Tetragonal V5CuSi2 from first principles

V5CuSi2 was built from V5RhSi2 (P-4m2; itself a constructed crystal) by replacing Rh by Cu.

r2SCAN: meta-GGA DFT (VASP), gave the structure
PET-OMat-S: machine-learned potential, relaxed for itself

Computing times, on virtual CPUs of a shared Intel Xeon server
Method | k-points | One run
r2SCAN (VASP) | 8×8×8 | not given
r2SCAN (GPAW) | 8×8×8 | 4.4 min on 8 CPUs
TM (VASP) | 8×8×8 | not given
PET-OMat-S | n/a | under 1 s on 1 CPU
One run is the wall time to compute the 8-atom cell from scratch, at fixed geometry with those k-points, plus any analysis of its bands, orbitals and charges, which differs between methods.

The density of states is a broadened average over interpolated bands, and can be 20% or more from the value at the Fermi level itself.

Formation energy (eV/atom): r2SCAN gives −0.355, PET-OMat-S gives −0.295
Volume per atom (Å³): r2SCAN gives 12.67, PET-OMat-S gives 12.95
Bulk modulus (GPa): PET-OMat-S gives 168
Density of states at E_F (states/eV per atom): r2SCAN gives 0.80

It has no band gap in r2SCAN, and the states at the Fermi level are mainly V d.

At 0 K, PET-OMat-S finds no imaginary vibration in a supercell of 64 atoms.

data_V5CuSi2
_symmetry_space_group_name_H-M 'P-4m2'
_symmetry_Int_Tables_number 115
_cell_length_a 4.604
_cell_length_b 4.604
_cell_length_c 4.781
_cell_angle_alpha 90
_cell_angle_beta 90
_cell_angle_gamma 90
loop_
_atom_site_label
_atom_site_fract_x
_atom_site_fract_y
_atom_site_fract_z
Si1 0.5 0 0.2468
V1 0 0 0
V2 0.2484 0.5 0.2409
Cu1 0 0 0.5